Relaxed structures from a DFT study of Al on B's site beside a vacancy of N in free-standing monolayer h-BN

They can include metastable forms and reference structures, such as a clean host or a free molecule. Learned potentials proposed many of the starting structures, and made any amorphous part.

A slab (AlB80N80, charge +2, net moment 1 μB), relaxed in r2SCAN+rVV10:
161
Lattice="22.4948 0 0 -11.2474 19.4811 0 0 0 16" pbc="T T F"
B 10.004 0.001 7.736
B 12.492 0.001 7.726
N 10 1.445 7.74
N 12.496 1.445 7.734
B 11.248 2.169 7.738
N 0.001 14.426 7.743
N 2.497 14.426 7.748
B 1.247 15.148 7.735
N -1.246 16.592 7.741
N 1.247 16.592 7.722
B 0.001 17.316 7.723
B 2.494 17.314 7.739
N 0.001 18.759 7.718
N 2.491 18.759 7.738
B 7.516 0.002 7.805
B 14.98 0.002 7.779
N 7.505 1.446 7.802
N 14.992 1.446 7.788
B 6.263 2.17 7.849
B 8.754 2.168 7.768
B 13.742 2.169 7.762
B 16.233 2.17 7.84
N 6.254 3.611 7.837
N 8.751 3.611 7.773
N 11.248 3.611 7.751
N 13.745 3.611 7.776
N 16.242 3.611 7.841
B 7.506 4.335 7.801
B 10.001 4.333 7.765
B 12.495 4.333 7.768
B 14.99 4.335 7.809
N 5.003 5.774 7.846
N 7.502 5.775 7.8
N 9.999 5.776 7.78
N 12.497 5.776 7.787
N 14.994 5.775 7.818
B 6.257 6.498 7.817
B 8.751 6.498 7.793
B 11.248 6.499 7.791
B 13.745 6.498 7.809
B 16.239 6.498 7.841
N 3.752 7.936 7.831
N 6.252 7.939 7.811
N 8.75 7.94 7.807
N 11.248 7.94 7.815
N 13.746 7.94 7.828
N 16.244 7.939 7.843
B -5.002 8.659 7.849
B 0.001 8.66 7.845
B 2.504 8.659 7.829
B 5.003 8.659 7.814
B 7.502 8.662 7.812
B 10 8.661 7.823
B 12.496 8.661 7.835
B 14.995 8.662 7.843
N -4.998 10.1 7.847
N -2.499 10.098 7.83
N 0.001 10.097 7.813
N 2.5 10.098 7.801
N 5 10.1 7.803
N 7.5 10.103 7.825
B -3.748 10.822 7.834
B -1.249 10.82 7.809
B 1.25 10.82 7.793
B 3.75 10.821 7.793
B 6.25 10.821 7.816
N -3.746 12.261 7.826
N -1.248 12.261 7.786
N 1.249 12.261 7.768
N 3.747 12.261 7.78
N 6.247 12.262 7.825
B -2.498 12.983 7.799
B 0.001 12.985 7.764
B 2.499 12.982 7.763
B 4.995 12.981 7.802
N -2.495 14.426 7.786
N 4.992 14.424 7.805
B -3.742 15.148 7.819
B -1.246 15.148 7.754
B 3.744 15.148 7.771
N -3.739 16.591 7.814
N 3.741 16.591 7.768
B -2.493 17.314 7.77
B 4.983 17.31 7.822
N -2.49 18.759 7.763
N 4.975 18.758 7.824
N 5.008 1.446 7.913
N 17.488 1.446 7.9
N 3.753 3.611 7.928
N 18.743 3.611 7.932
B 2.523 4.349 7.946
B 5.014 4.337 7.869
B 17.482 4.337 7.878
N -2.502 5.775 7.914
N 0.001 5.775 7.931
N 2.503 5.775 7.901
N 17.493 5.774 7.865
B -1.255 6.503 7.905
B 1.256 6.503 7.897
B 3.759 6.501 7.859
B 18.737 6.501 7.879
N -3.751 7.937 7.859
N -1.25 7.935 7.867
N 1.252 7.935 7.856
B -2.503 8.659 7.852
N 9.999 10.105 7.853
N 12.497 10.104 7.867
N 14.996 10.103 7.862
B -6.249 10.821 7.861
B 8.748 10.825 7.854
B 11.248 10.828 7.883
B 13.748 10.824 7.883
N -6.245 12.262 7.877
N 8.748 12.267 7.888
N 11.248 12.269 7.93
N 13.748 12.267 7.921
B -7.494 12.983 7.916
B -4.993 12.981 7.854
B 7.495 12.983 7.871
B 9.999 12.989 7.941
N -7.489 14.423 7.949
N -4.99 14.424 7.86
N 7.49 14.423 7.903
B -6.238 15.141 7.914
B 6.24 15.141 7.863
N -6.23 16.585 7.928
N 6.231 16.585 7.882
B -4.982 17.31 7.866
N -4.974 18.758 7.859
B -6.207 19.479 7.923
B 6.209 19.478 7.898
B 3.777 2.178 7.964
B 18.719 2.177 7.961
N -1.245 3.615 8.011
N 1.246 3.616 8.007
B 19.973 4.348 7.953
B 0.001 4.359 7.986
B 12.496 12.989 7.958
N 9.997 14.433 8.004
N 12.499 14.433 8.021
B -8.736 15.139 8.015
B 8.736 15.139 7.985
N 8.725 16.579 8.047
B -7.472 17.299 8.006
B 7.473 17.298 7.976
N -7.439 18.75 8.005
N 7.44 18.75 7.984
N 2.497 1.438 8.056
N 19.998 1.438 8.059
B 1.33 2.231 8.066
B 21.166 2.231 8.07
B 11.247 15.159 8.064
N -8.725 16.579 8.068
B -8.669 19.439 8.105
B 8.668 19.439 8.108
N 11.247 16.607 8.159
B -9.97 17.301 8.167
B 9.968 17.3 8.167
N -9.874 18.732 8.24
Al -0.002 0.322 8.282
N 9.871 18.73 8.262

A slab (AlB80N80, charge +1), relaxed in r2SCAN+rVV10:
161
Lattice="22.4948 0 0 -11.2474 19.4811 0 0 0 16" pbc="T T F"
B 7.519 0.002 7.794
B 10.004 0.002 7.782
B 12.492 0.002 7.811
N 7.505 1.447 7.798
N 10.001 1.446 7.781
N 12.495 1.446 7.806
B 6.264 2.171 7.831
B 8.756 2.17 7.788
B 11.248 2.17 7.791
B 13.74 2.17 7.831
N 6.254 3.612 7.836
N 8.751 3.612 7.795
N 11.248 3.612 7.794
N 13.744 3.612 7.827
B 7.508 4.336 7.817
B 10.001 4.335 7.796
B 12.495 4.335 7.809
N 7.502 5.776 7.828
N 9.999 5.777 7.807
N 12.496 5.776 7.813
N 14.994 5.776 7.844
B 8.753 6.5 7.823
B 11.248 6.5 7.814
B 13.743 6.499 7.827
N 8.75 7.94 7.84
N 11.248 7.941 7.828
N 13.745 7.94 7.831
B 10 8.663 7.844
B 12.496 8.663 7.836
B 14.993 8.662 7.84
N -4.999 10.099 7.845
N 14.996 10.102 7.842
B -6.249 10.821 7.842
B -3.75 10.821 7.844
N -6.246 12.262 7.841
N -3.746 12.26 7.829
N -1.249 12.26 7.841
B -4.995 12.981 7.83
B -2.497 12.983 7.825
B 0 12.983 7.844
N -4.991 14.423 7.825
N -2.495 14.425 7.809
N 0 14.425 7.827
B -3.742 15.145 7.809
B -1.247 15.148 7.808
B 1.248 15.148 7.839
N -3.739 16.59 7.798
N -1.246 16.592 7.794
N 1.247 16.592 7.826
B -4.982 17.309 7.82
B -2.491 17.314 7.788
B 0.001 17.315 7.802
B 2.492 17.314 7.848
N -4.974 18.758 7.815
N -2.489 18.759 7.781
N 0.001 18.759 7.793
N 2.49 18.759 7.84
B 14.977 0.001 7.871
N 5.008 1.447 7.867
N 14.99 1.446 7.865
B 3.779 2.178 7.918
B 16.231 2.171 7.9
N 3.753 3.612 7.91
N 16.242 3.612 7.887
B 2.524 4.35 7.939
B 5.016 4.339 7.87
B 14.988 4.336 7.851
B 17.48 4.339 7.911
N -2.502 5.775 7.937
N 2.503 5.775 7.923
N 5.003 5.775 7.872
N 17.492 5.775 7.891
B -1.256 6.505 7.932
B 1.257 6.505 7.929
B 3.761 6.502 7.895
B 6.258 6.5 7.853
B 16.238 6.5 7.861
B 18.735 6.502 7.903
N -3.751 7.936 7.88
N -1.251 7.935 7.905
N 1.251 7.935 7.91
N 3.752 7.937 7.892
N 6.251 7.938 7.864
N 16.244 7.938 7.85
B -2.504 8.661 7.882
B 0 8.661 7.899
B 2.504 8.661 7.897
B 5.005 8.661 7.881
B 7.503 8.662 7.861
B 17.491 8.661 7.858
N -2.499 10.097 7.861
N 0 10.097 7.879
N 2.5 10.098 7.889
N 4.999 10.099 7.888
N 7.5 10.102 7.881
N 9.999 10.104 7.87
N 12.497 10.104 7.854
B -1.25 10.821 7.86
B 1.25 10.821 7.878
B 3.75 10.821 7.889
B 6.25 10.821 7.893
B 8.75 10.824 7.89
B 11.248 10.825 7.877
B 13.746 10.824 7.856
N 1.249 12.26 7.864
N 3.747 12.261 7.889
N 6.246 12.262 7.909
N 8.748 12.267 7.922
N 11.248 12.269 7.913
N 13.747 12.267 7.877
B -7.495 12.981 7.865
B 2.498 12.983 7.873
B 4.996 12.981 7.904
B 7.495 12.98 7.93
B 9.998 12.988 7.941
B 12.497 12.988 7.915
N -7.49 14.423 7.88
N 2.496 14.425 7.865
N 4.991 14.423 7.911
B -8.737 15.137 7.937
B -6.238 15.14 7.853
B 3.742 15.145 7.886
B 6.238 15.14 7.944
N -6.23 16.585 7.856
N 3.739 16.59 7.882
B -7.472 17.296 7.916
B 4.982 17.309 7.918
N -7.44 18.75 7.915
N 4.974 18.758 7.912
B -6.205 19.478 7.861
N 2.498 1.439 7.988
N 17.487 1.447 7.952
B 1.331 2.23 8.018
B 18.717 2.178 7.989
N -1.245 3.616 8.008
N 1.246 3.616 7.987
N 18.742 3.611 7.958
B 19.972 4.35 7.969
B 0 4.359 7.984
N 0 5.775 7.951
N 7.49 14.422 7.959
N 9.997 14.433 7.992
N 12.499 14.433 7.959
B 8.738 15.137 8.002
B 11.248 15.156 8.015
N -8.726 16.58 7.974
N 6.23 16.585 7.959
B 7.472 17.296 8.017
N 7.439 18.75 8.022
B -8.668 19.439 8.011
B 6.206 19.478 7.959
N 19.998 1.438 8.06
B 21.165 2.231 8.054
N 8.726 16.579 8.054
N 11.249 16.607 8.093
B -9.969 17.299 8.073
B 9.971 17.299 8.131
N -9.874 18.733 8.129
B 8.669 19.438 8.107
Al 0.001 0.322 8.195
N 9.876 18.731 8.219

A slab (AlB80N80, net moment 1 μB), relaxed in r2SCAN+rVV10:
161
Lattice="22.4948 0 0 -11.2474 19.4811 0 0 0 16" pbc="T T F"
B 1.324 2.165 7.719
B 7.523 0 7.81
B 10.006 0 7.79
B 12.49 0 7.804
N 7.519 1.445 7.822
N 10.005 1.445 7.793
N 12.492 1.445 7.795
N 14.978 1.445 7.836
B 8.761 2.17 7.813
B 11.248 2.17 7.794
B 13.735 2.17 7.809
N 1.251 3.587 7.822
N 8.756 3.614 7.83
N 11.248 3.614 7.8
N 13.74 3.614 7.803
B 10.002 4.338 7.822
B 12.494 4.338 7.802
B 14.987 4.337 7.825
N 10 5.781 7.839
N 12.495 5.781 7.81
N 14.991 5.779 7.821
B 11.248 6.505 7.831
B 13.743 6.503 7.815
B 16.24 6.499 7.844
N 11.248 7.947 7.847
N 13.745 7.946 7.823
N 16.243 7.941 7.837
B -5 8.657 7.848
B 12.496 8.67 7.841
B 14.994 8.666 7.83
N -4.998 10.098 7.839
N 14.995 10.108 7.836
B -6.248 10.824 7.837
B -3.747 10.815 7.842
N -6.245 12.265 7.84
N -3.745 12.257 7.829
N -1.248 12.254 7.849
B -4.993 12.981 7.831
B -2.496 12.977 7.829
N -4.988 14.422 7.829
N -2.493 14.42 7.813
N 0.001 14.419 7.839
B -3.74 15.143 7.813
B -1.246 15.143 7.815
N -3.734 16.586 7.804
N -1.244 16.586 7.799
N 1.245 16.586 7.832
B -4.978 17.31 7.828
B -2.488 17.311 7.795
B 0.001 17.311 7.807
B 2.489 17.311 7.846
N -4.963 18.755 7.826
N -2.483 18.755 7.791
N 0.001 18.756 7.794
N 2.484 18.756 7.829
B 5.047 -0.002 7.864
B 14.972 0 7.85
B 17.448 -0.001 7.926
N 2.552 1.442 7.885
N 5.035 1.445 7.875
N 17.461 1.446 7.915
B 3.794 2.172 7.883
B 6.275 2.17 7.853
B 16.221 2.17 7.868
N 3.765 3.611 7.864
N 6.263 3.613 7.864
N 16.233 3.614 7.86
B 2.51 4.322 7.866
B 5.015 4.335 7.875
B 7.509 4.337 7.857
B 17.48 4.335 7.907
N 2.502 5.761 7.908
N 5.006 5.775 7.896
N 7.505 5.779 7.877
N 17.489 5.775 7.882
B 1.25 6.479 7.922
B 3.754 6.489 7.911
B 6.256 6.499 7.897
B 8.753 6.503 7.868
B 18.741 6.49 7.903
N -3.75 7.931 7.874
N -1.249 7.922 7.918
N 1.249 7.921 7.921
N 3.75 7.93 7.922
N 6.252 7.94 7.913
N 8.751 7.945 7.888
B -2.499 8.648 7.885
B 0 8.645 7.912
B 2.499 8.648 7.921
B 5 8.656 7.921
B 7.501 8.665 7.909
B 9.999 8.67 7.877
N -2.498 10.09 7.861
N 0 10.087 7.895
N 2.498 10.09 7.918
N 4.999 10.098 7.923
N 7.5 10.107 7.921
N 9.999 10.112 7.895
N 12.496 10.113 7.857
B -1.248 10.811 7.869
B 1.249 10.811 7.901
B 3.747 10.815 7.92
B 6.248 10.823 7.925
B 8.75 10.834 7.917
B 11.248 10.838 7.886
B 13.746 10.834 7.852
N 1.248 12.254 7.886
N 3.745 12.257 7.914
N 6.246 12.265 7.928
N 8.749 12.276 7.93
N 11.248 12.28 7.907
N 13.747 12.276 7.868
B -7.495 12.991 7.858
B 0 12.976 7.858
B 2.496 12.978 7.895
B 4.994 12.981 7.919
B 7.495 12.991 7.934
B 9.999 13.006 7.929
B 12.497 13.006 7.901
N -7.489 14.431 7.872
N 2.494 14.42 7.88
N 4.989 14.423 7.912
N 7.49 14.431 7.94
N 9.998 14.449 7.947
N 12.499 14.449 7.932
B -6.236 15.146 7.854
B 1.247 15.143 7.85
B 3.741 15.144 7.891
B 6.237 15.146 7.924
B -8.738 15.16 7.919
B 8.74 15.159 7.95
N -6.224 16.586 7.863
N 3.735 16.587 7.878
N 6.225 16.587 7.92
B -7.469 17.308 7.915
B 4.979 17.31 7.897
B 7.471 17.309 7.943
N -7.429 18.751 7.909
N 4.963 18.755 7.89
N 9.889 18.768 7.927
B 18.701 2.173 7.983
N 18.727 3.613 7.986
B -0.002 4.305 7.973
B 19.982 4.324 8.027
N -0.001 5.749 7.952
N -2.504 5.763 7.956
B -1.251 6.48 7.95
B 11.249 15.185 7.959
N -8.725 16.597 7.958
N 8.728 16.597 7.955
N 11.249 16.632 7.996
B -9.971 17.344 8.041
B 9.975 17.344 7.959
N 7.429 18.752 7.962
B -8.666 19.458 7.98
B 8.667 19.461 7.993
Al 0.001 0.436 8.054
N 19.94 1.445 8.074
N -1.257 3.591 8.135
N -9.881 18.766 8.143
B 21.16 2.172 8.281

A slab (AlB80N80, net moment 1 μB), relaxed in r2SCAN+rVV10:
161
Lattice="22.4948 0 0 -11.2474 19.4811 0 0 0 16" pbc="T T F"
B 15 0 7.45
N 15.013 1.444 7.448
B 7.496 0.001 7.469
B 9.997 0.001 7.472
B 12.499 0.001 7.464
N 4.965 1.444 7.52
N 7.484 1.445 7.49
N 9.994 1.445 7.485
N 12.502 1.445 7.468
N 17.531 1.443 7.476
B 6.226 2.162 7.514
B 8.739 2.163 7.498
B 11.248 2.164 7.484
B 13.757 2.163 7.46
B 16.271 2.161 7.458
B 18.794 2.158 7.519
N 6.234 3.605 7.538
N 8.742 3.606 7.519
N 11.248 3.607 7.497
N 13.754 3.606 7.468
N 16.262 3.604 7.461
N 18.77 3.601 7.507
B -2.488 4.329 7.547
B 7.49 4.326 7.536
B 9.995 4.327 7.517
B 12.501 4.326 7.488
B 15.006 4.325 7.465
B 17.51 4.323 7.48
N -2.492 5.771 7.531
N 9.996 5.769 7.533
N 12.5 5.769 7.5
N 15.003 5.768 7.472
N 17.505 5.767 7.481
B -3.745 6.493 7.5
B -1.251 6.506 7.548
B 11.248 6.491 7.525
B 13.75 6.491 7.489
B 16.252 6.49 7.475
N -3.747 7.935 7.491
N -1.25 7.944 7.529
N 11.248 7.934 7.541
N 13.749 7.934 7.5
N 16.249 7.933 7.478
B -4.998 8.657 7.481
B -2.501 8.663 7.503
B 0 8.665 7.541
B 12.498 8.657 7.53
B 14.998 8.656 7.492
N -4.998 10.1 7.478
N -2.5 10.104 7.49
N 0 10.105 7.525
N 14.997 10.099 7.502
B -6.249 10.822 7.491
B -3.75 10.824 7.478
B -1.25 10.827 7.501
B 1.25 10.827 7.533
B 13.746 10.823 7.539
N -6.249 12.264 7.496
N -3.749 12.266 7.472
N -1.25 12.268 7.49
N 1.25 12.268 7.519
N 3.749 12.266 7.54
B -7.499 12.986 7.539
B -5 12.987 7.48
B -2.5 12.989 7.475
B 0 12.99 7.498
B 2.5 12.989 7.522
N -4.998 14.429 7.478
N -2.499 14.431 7.467
N 0 14.432 7.486
N 2.499 14.431 7.505
N 4.998 14.428 7.537
B -6.249 15.149 7.515
B -3.75 15.152 7.465
B -1.25 15.154 7.472
B 1.25 15.154 7.488
B 3.75 15.152 7.508
N -6.246 16.591 7.512
N -3.749 16.596 7.457
N -1.25 16.597 7.465
N 1.25 16.597 7.475
N 3.75 16.595 7.482
N 6.246 16.59 7.542
B -5 17.316 7.471
B -2.5 17.318 7.46
B 0 17.318 7.469
B 2.501 17.317 7.469
B 5.001 17.315 7.488
N -4.998 18.761 7.462
N -2.5 18.762 7.464
N 0.001 18.762 7.468
N 2.502 18.761 7.457
N 4.999 18.76 7.454
B -6.248 19.478 7.499
B 6.25 19.477 7.479
N 2.421 1.433 7.62
N 20.075 1.433 7.591
B -1.167 2.188 7.617
B 3.702 2.159 7.568
N -1.225 3.612 7.597
N 1.224 3.612 7.634
N 3.726 3.601 7.577
B 2.488 4.329 7.606
B 4.986 4.324 7.561
B 0 4.363 7.605
N 0 5.791 7.582
N 2.492 5.771 7.595
N 4.991 5.767 7.571
N 7.493 5.768 7.552
B 1.251 6.506 7.584
B 3.745 6.493 7.581
B 6.244 6.49 7.564
B 8.746 6.491 7.551
N 1.25 7.944 7.566
N 3.747 7.935 7.574
N 6.246 7.933 7.568
N 8.747 7.933 7.566
B 2.501 8.663 7.565
B 4.998 8.657 7.569
B 7.498 8.656 7.573
B 9.998 8.656 7.565
N 2.5 10.104 7.552
N 4.998 10.099 7.563
N 7.498 10.099 7.584
N 9.998 10.099 7.587
N 12.497 10.099 7.552
B 3.75 10.824 7.552
B 6.249 10.821 7.575
B 8.749 10.823 7.598
B 11.248 10.823 7.59
N 6.248 12.263 7.576
N 8.749 12.265 7.622
N 11.248 12.265 7.633
N 13.746 12.266 7.567
B 5 12.986 7.551
B 7.499 12.985 7.604
B 12.496 12.992 7.633
N -7.497 14.427 7.559
N 7.497 14.426 7.611
B 6.249 15.148 7.564
B -7.496 17.309 7.594
B 7.497 17.309 7.609
N -7.48 18.754 7.558
N 7.482 18.754 7.552
B 1.167 2.187 7.65
B 10 12.991 7.659
N 9.999 14.432 7.722
N 12.496 14.433 7.701
B -8.746 15.149 7.653
B 8.746 15.149 7.685
N -8.739 16.586 7.705
N 8.74 16.586 7.723
B -8.726 19.449 7.742
B 8.728 19.45 7.73
B 11.248 15.166 7.787
N 11.248 16.604 7.934
B -9.975 17.321 7.92
B 9.977 17.322 7.926
N -9.888 18.737 8.077
N 9.889 18.74 8.076
Al 0.002 0.333 8.552

A slab (AlB80N80, charge +1), relaxed in HSE06:
161
Lattice="22.4557 0 0 -11.2278 19.4472 0 0 0 16" pbc="T T F"
B 7.505 0.002 7.793
B 9.986 0.002 7.779
B 12.47 0.002 7.817
N 7.491 1.444 7.792
N 9.983 1.444 7.773
N 12.474 1.444 7.81
B 6.252 2.168 7.828
B 8.74 2.166 7.779
B 11.228 2.166 7.787
B 13.716 2.166 7.839
N 6.242 3.606 7.832
N 8.735 3.606 7.784
N 11.228 3.606 7.786
N 13.721 3.606 7.832
B 7.494 4.329 7.809
B 9.983 4.328 7.785
B 12.473 4.327 7.806
N 7.488 5.766 7.822
N 9.982 5.766 7.796
N 12.475 5.766 7.807
B 8.737 6.488 7.816
B 11.228 6.488 7.806
B 13.719 6.488 7.828
N 8.735 7.926 7.837
N 11.228 7.927 7.824
N 13.722 7.926 7.832
B 9.982 8.647 7.842
B 12.474 8.647 7.837
B 14.967 8.646 7.845
N -3.74 12.24 7.838
N -1.246 12.24 7.846
B -4.987 12.958 7.843
B -2.493 12.961 7.833
B 0 12.961 7.846
N -4.983 14.398 7.839
N -2.491 14.4 7.817
N 0 14.401 7.832
B -3.736 15.119 7.818
B -1.245 15.122 7.815
B 1.246 15.122 7.843
N -3.733 16.562 7.805
N -1.244 16.563 7.799
N 1.245 16.563 7.833
B -4.974 17.279 7.833
B -2.487 17.284 7.791
B 0 17.285 7.808
N -4.966 18.726 7.823
N -2.485 18.727 7.778
N 0 18.727 7.796
N 2.486 18.727 7.85
B 14.951 0.002 7.883
N 4.997 1.445 7.873
N 14.965 1.444 7.879
B 3.769 2.173 7.928
B 16.204 2.167 7.916
N 3.745 3.605 7.916
N 16.214 3.606 7.903
B 2.519 4.343 7.947
B 5.006 4.331 7.872
B 14.962 4.328 7.861
B 17.45 4.331 7.927
N -2.498 5.766 7.946
N 2.499 5.766 7.927
N 4.994 5.765 7.874
N 14.968 5.766 7.851
N 17.462 5.764 7.905
B -1.254 6.495 7.937
B 1.255 6.495 7.929
B 3.754 6.491 7.897
B 6.246 6.489 7.852
B 16.21 6.488 7.871
B 18.702 6.491 7.914
N -3.745 7.923 7.891
N -1.249 7.922 7.908
N 1.249 7.922 7.904
N 3.745 7.923 7.889
N 6.24 7.924 7.865
N 16.216 7.924 7.858
B -2.499 8.647 7.89
B 0 8.647 7.897
B 2.5 8.647 7.89
B 4.996 8.646 7.88
B 7.49 8.647 7.861
B 17.46 8.646 7.867
N -4.99 10.082 7.854
N -2.495 10.08 7.868
N 0 10.08 7.877
N 2.495 10.081 7.878
N 4.991 10.082 7.885
N 7.486 10.084 7.883
N 9.981 10.086 7.871
N 12.475 10.086 7.861
N 14.97 10.084 7.851
B -6.238 10.802 7.852
B -3.743 10.802 7.853
B -1.248 10.803 7.864
B 1.248 10.803 7.872
B 3.744 10.802 7.881
B 6.239 10.802 7.893
B 8.734 10.805 7.893
B 11.228 10.806 7.884
B 13.722 10.805 7.868
N -6.235 12.24 7.855
N 1.247 12.24 7.86
N 3.74 12.24 7.882
N 6.235 12.24 7.912
N 8.733 12.245 7.928
N 11.228 12.247 7.924
N 13.723 12.245 7.895
B -7.481 12.957 7.885
B 2.494 12.961 7.868
B 4.987 12.959 7.903
B 7.482 12.957 7.936
B 12.476 12.965 7.933
N -7.476 14.397 7.906
N 2.492 14.401 7.864
N 4.983 14.398 7.914
B -6.227 15.113 7.874
B 3.736 15.12 7.888
N -6.22 16.556 7.878
N 3.733 16.562 7.888
B -7.459 17.266 7.944
B 2.487 17.284 7.856
B 4.973 17.28 7.928
N -7.427 18.718 7.939
N 4.966 18.726 7.925
B -6.195 19.445 7.873
N 2.488 1.437 8.005
N 17.459 1.445 7.969
B 1.325 2.229 8.032
B 18.687 2.173 8.004
N -1.242 3.612 8.02
N 1.243 3.612 7.998
N 18.711 3.605 7.973
B 19.938 4.343 7.981
B 0 4.354 7.993
N 0 5.767 7.954
B 9.981 12.965 7.952
N 7.477 14.397 7.968
N 9.98 14.407 8.006
N 12.477 14.407 7.983
B -8.721 15.11 7.966
B 6.227 15.113 7.952
B 8.722 15.11 8.014
B 11.229 15.128 8.035
N -8.709 16.549 8.006
N 6.219 16.556 7.971
B 7.459 17.266 8.03
N 7.427 18.718 8.037
B -8.653 19.406 8.036
B 6.195 19.445 7.975
N 19.969 1.437 8.073
B 21.132 2.229 8.066
N 8.711 16.549 8.067
N 11.229 16.577 8.115
B -9.95 17.266 8.102
B 9.952 17.265 8.145
B 8.654 19.405 8.118
Al 0.002 0.312 8.212
N -9.854 18.697 8.161
N 9.856 18.696 8.227

A slab (AlB80N80, net moment 1 μB), relaxed in HSE06:
161
Lattice="22.4557 0 0 -11.2278 19.4472 0 0 0 16" pbc="T T F"
B 1.34 2.167 7.705
N 9.862 18.736 7.785
Al 0 0.436 7.899
N 2.555 1.443 7.92
N 1.255 3.584 7.851
B 2.51 4.316 7.943
B 9.953 17.316 7.895
B 3.792 2.17 8.012
N 3.763 3.606 7.983
B 0.003 4.294 8.034
N 2.5 5.753 8
N 4.999 5.766 8.048
B 1.248 6.467 8.036
B 3.748 6.479 8.029
N 3.744 7.918 8.046
B 7.481 12.969 8.047
N 7.476 14.407 8.031
N 9.979 14.425 8.016
B 8.723 15.134 8.002
B 11.227 15.161 8.023
N 8.71 16.569 7.962
N 11.226 16.605 7.972
B -9.957 17.314 8.04
B 7.455 17.279 8.01
N 7.415 18.72 8.036
B -8.65 19.428 8.016
B 8.649 19.426 7.968
B 5.039 0 8.134
B 17.416 -0.001 8.122
N 5.027 1.445 8.109
N 19.905 1.439 8.098
B 18.666 2.167 8.147
N 6.253 3.609 8.121
B 5.008 4.329 8.05
N 0.001 5.735 8.068
N 7.492 5.77 8.132
B -1.246 6.465 8.143
B 6.246 6.489 8.084
N 1.247 7.907 8.068
N 6.242 7.928 8.074
N 8.736 7.933 8.131
B 0 8.629 8.122
B 2.494 8.633 8.062
B 4.992 8.642 8.058
B 7.489 8.651 8.093
B 9.982 8.656 8.147
N 0 10.069 8.144
N 2.493 10.073 8.083
N 4.989 10.081 8.061
N 7.487 10.091 8.076
N 9.981 10.096 8.118
B 1.246 10.792 8.123
B 3.74 10.797 8.076
B 6.237 10.806 8.063
B 8.734 10.816 8.083
B 11.228 10.82 8.13
N 1.245 12.232 8.147
N 3.738 12.236 8.09
N 6.234 12.244 8.057
N 8.733 12.256 8.057
N 11.228 12.26 8.098
B 2.491 12.955 8.129
B 4.984 12.959 8.075
B 9.981 12.984 8.056
B 12.474 12.985 8.116
N 4.979 14.398 8.085
N 12.475 14.426 8.085
B -8.725 15.134 8.115
B 3.733 15.117 8.133
B 6.224 15.12 8.056
N -8.712 16.569 8.094
N 6.212 16.558 8.061
B -7.459 17.28 8.13
B 4.969 17.28 8.128
N -9.871 18.736 8.056
N -7.415 18.721 8.089
B 7.509 0.001 8.24
B 14.946 0 8.223
N 7.505 1.444 8.221
N 14.95 1.442 8.248
N 17.428 1.443 8.156
B 6.265 2.168 8.152
B 8.745 2.168 8.245
B 16.191 2.166 8.22
N -1.248 3.577 8.195
N 8.74 3.609 8.219
N 16.204 3.607 8.247
N 18.697 3.603 8.21
B 7.497 4.331 8.159
B 9.984 4.332 8.236
B 17.451 4.327 8.236
B 19.951 4.313 8.196
N -2.497 5.75 8.185
N 9.983 5.772 8.207
N 17.459 5.764 8.244
B 8.738 6.493 8.157
B 11.228 6.494 8.218
B 18.71 6.477 8.217
N -3.743 7.916 8.22
N -1.246 7.905 8.157
N 11.228 7.935 8.189
N 13.72 7.933 8.231
N 16.215 7.927 8.244
B -4.991 8.641 8.234
B -2.493 8.631 8.196
B 12.474 8.656 8.199
B 14.968 8.651 8.232
N -4.989 10.08 8.233
N -2.493 10.071 8.208
N 12.474 10.096 8.172
N 14.969 10.091 8.216
B -6.237 10.805 8.224
B -3.74 10.796 8.228
B -1.246 10.792 8.188
B 13.722 10.816 8.185
N -6.235 12.244 8.218
N -3.739 12.235 8.238
N -1.246 12.232 8.209
N 13.722 12.256 8.163
B -7.482 12.969 8.185
B -4.986 12.959 8.233
B -2.492 12.955 8.236
B 0 12.953 8.193
N -7.478 14.407 8.17
N -4.981 14.398 8.238
N 0 14.394 8.221
N 2.488 14.395 8.156
B -6.227 15.12 8.203
B 1.244 15.116 8.206
N -6.215 16.559 8.194
N 1.242 16.557 8.239
N 3.727 16.558 8.162
B -4.971 17.281 8.224
B 2.484 17.28 8.219
N -4.955 18.724 8.207
N 2.479 18.722 8.25
N 4.954 18.722 8.163
B 9.987 0.001 8.291
B 12.468 0 8.283
N 9.986 1.443 8.286
N 12.469 1.443 8.295
B 11.227 2.167 8.289
B 13.71 2.166 8.278
B 21.13 2.156 8.263
N 11.227 3.609 8.274
N 13.715 3.608 8.281
B 12.471 4.331 8.272
B 14.96 4.33 8.267
N 12.473 5.772 8.253
N 14.965 5.77 8.264
B 13.719 6.493 8.252
B 16.212 6.488 8.253
N -2.49 14.395 8.256
B -3.735 15.118 8.255
B -1.245 15.116 8.254
N -3.729 16.558 8.262
N -1.243 16.557 8.277
B -2.485 17.281 8.278
B 0 17.281 8.273
N -2.48 18.724 8.282
N 0 18.723 8.294
